Relaxed structures: Pm-3m TbZn(111) on P-3m1 SnS2(0001)

4 cells of TbZn(111) on 7 of SnS2(0001), with [01-1] along [5-4-10]; the film is strained by −3.4% and −3.4% in the plane and +2.8% along its normal. The learned potential PET-MAD placed the film on the substrate, for up to three pairs of terminations. DFT then relaxed up to 6 Å on each side of the interface, with the rest of the substrate held and the rest of the film rigid, and the same atoms of each slab alone.

The interface (56 S, 28 Sn, 24 Tb and 24 Zn atoms), relaxed in r2SCAN+rVV10:
132
Lattice="-1.832 9.5192 0 -7.3279 -6.3461 0 0 0 48" pbc="T T F"
S -7.326 -2.113 6.875
S -3.662 -2.113 6.875
S -5.494 1.06 6.875
S -1.83 1.06 6.875
S -7.326 4.234 6.875
S -3.662 4.234 6.875
S -1.83 7.407 6.875
Sn -7.326 -6.343 8.339
Sn -5.494 -3.17 8.339
Sn -7.326 0.003 8.339
Sn -3.662 0.003 8.339
Sn -5.494 3.176 8.339
Sn -1.83 3.176 8.339
Sn -3.662 6.349 8.339
S -7.328 -4.228 9.802
S -5.496 -1.055 9.802
S -1.832 -1.055 9.802
S -7.328 2.118 9.802
S -3.664 2.118 9.802
S -5.496 5.292 9.802
S -1.832 5.292 9.802
S -7.328 -2.115 12.799
S -3.664 -2.115 12.799
S -5.496 1.058 12.799
S -1.832 1.058 12.799
S -7.328 4.231 12.799
S -3.664 4.231 12.799
S -1.832 7.404 12.799
Sn -5.496 -3.173 14.263
Sn -7.328 0 14.263
Sn -3.664 0 14.263
Sn 0 0 14.263
Sn -5.496 3.173 14.263
Sn -1.832 3.173 14.263
Sn -3.664 6.346 14.263
S -7.328 -4.231 15.727
S -5.496 -1.058 15.727
S -1.832 -1.058 15.727
S -7.328 2.115 15.727
S -3.664 2.115 15.727
S -5.496 5.289 15.727
S -1.832 5.289 15.727
S -7.328 -2.115 18.727
S -3.664 -2.115 18.727
S -5.496 1.058 18.727
S -1.832 1.058 18.727
S -7.328 4.231 18.727
S -3.664 4.231 18.727
S -1.832 7.404 18.727
Sn -5.496 -3.173 20.191
Sn -7.328 0 20.191
Sn -3.664 0 20.191
Sn 0 0 20.191
Sn -5.496 3.173 20.191
Sn -1.832 3.173 20.191
Sn -3.664 6.346 20.191
S -7.328 -4.231 21.655
S -5.496 -1.058 21.655
S -1.832 -1.058 21.655
S -7.328 2.115 21.655
S -3.664 2.115 21.655
S -5.496 5.289 21.655
S -1.832 5.289 21.655
S -7.326 -2.121 24.364
S -5.559 1.067 24.645
S -7.274 4.284 24.647
S -3.636 4.147 24.662
S -3.669 -2.038 24.893
S -1.751 1.025 24.913
S -1.889 7.355 24.9
Sn -5.678 -3.138 26.048
Sn -7.258 -0.185 26.048
Sn -1.694 3.316 26.069
Sn -3.749 0.129 26.233
Sn -8.987 3.179 26.238
Sn -5.5 3.163 26.233
Sn -3.733 6.198 26.221
S -1.815 -1.062 28.405
Tb -7.3 -2.095 29.09
S -6.149 1.273 29.097
S -3.554 3.512 29.063
S -6.762 4.649 29.082
Tb -3.479 0.813 29.381
Tb -8.517 2.601 29.383
Tb -4.453 6.06 29.353
S -4.72 -1.655 29.53
S -1.711 6.209 29.519
S -0.847 1.77 29.554
Tb -5.479 3.161 31.035
Zn -2.682 3.625 31.242
Zn -5.514 -4.227 31.262
Zn -6.425 0.491 31.288
Zn -1.83 -1.103 31.351
Tb -4.648 -1.622 32.174
Tb -0.877 1.596 32.196
Tb -1.788 6.245 32.163
Zn -3.73 1.1 32.553
Zn -8.122 2.608 32.56
Zn -4.611 5.707 32.578
Zn -7.327 -2.168 33.197
Tb -5.362 -4.422 34.105
Tb -6.352 0.66 34.115
Tb -2.936 3.612 34.086
Tb -1.831 -1.109 34.163
Zn -4.644 -1.653 35.186
Zn -0.898 1.599 35.194
Zn -1.787 6.24 35.186
Zn -5.493 3.115 35.325
Tb -7.326 -2.165 36.186
Tb -3.662 1.008 36.186
Tb -8.242 2.594 36.186
Tb -4.578 5.768 36.186
Zn -5.494 -4.279 37.25
Zn -1.83 -1.105 37.25
Zn -6.41 0.481 37.25
Zn -2.746 3.654 37.25
Tb -4.577 -1.637 38.278
Tb -0.913 1.536 38.278
Tb -5.493 3.122 38.278
Tb -1.829 6.295 38.278
Zn -7.327 -2.166 39.444
Zn -3.663 1.007 39.444
Zn -8.243 2.593 39.444
Zn -4.579 5.766 39.444
Tb -5.493 -4.281 40.478
Tb -1.829 -1.108 40.478
Tb -6.409 0.478 40.478
Tb -2.745 3.651 40.478
Zn -4.578 -1.637 41.065
Zn -0.914 1.536 41.065
Zn -5.494 3.122 41.065
Zn -1.83 6.295 41.065

The strained slab of Pm-3m TbZn(111) alone (24 Tb and 24 Zn atoms), relaxed in r2SCAN+rVV10:
48
Lattice="-1.832 9.5192 0 -7.3279 -6.3461 0 0 0 25.6" pbc="T T F"
Tb -7.342 -2.156 7.307
Tb -3.673 1.018 7.307
Tb -8.258 2.604 7.308
Tb -4.589 5.777 7.308
Zn -5.507 -4.272 8.328
Zn -1.845 -1.1 8.333
Zn -6.423 0.487 8.327
Zn -2.761 3.66 8.336
Tb -4.595 -1.633 9.402
Tb -0.927 1.54 9.403
Tb -5.512 3.126 9.401
Tb -1.843 6.301 9.403
Zn -7.348 -2.177 10.369
Zn -3.681 0.997 10.365
Zn -8.263 2.583 10.372
Zn -4.597 5.755 10.364
Tb -5.51 -4.286 11.504
Tb -1.85 -1.115 11.504
Tb -6.426 0.472 11.504
Tb -2.765 3.645 11.505
Zn -4.596 -1.642 12.495
Zn -0.931 1.531 12.491
Zn -5.512 3.118 12.492
Zn -1.847 6.292 12.492
Tb -7.34 -2.164 13.501
Tb -3.676 1.01 13.501
Tb -8.257 2.596 13.501
Tb -4.592 5.769 13.501
Zn -5.508 -4.277 14.565
Zn -1.845 -1.104 14.565
Zn -6.424 0.483 14.565
Zn -2.761 3.656 14.565
Tb -4.592 -1.636 15.593
Tb -0.928 1.537 15.593
Tb -5.508 3.124 15.593
Tb -1.844 6.297 15.593
Zn -7.341 -2.165 16.759
Zn -3.677 1.008 16.759
Zn -8.257 2.595 16.759
Zn -4.593 5.768 16.759
Tb -5.508 -4.28 17.793
Tb -1.844 -1.107 17.793
Tb -6.424 0.48 17.793
Tb -2.76 3.653 17.793
Zn -4.592 -1.636 18.38
Zn -0.928 1.537 18.38
Zn -5.508 3.124 18.38
Zn -1.844 6.297 18.38
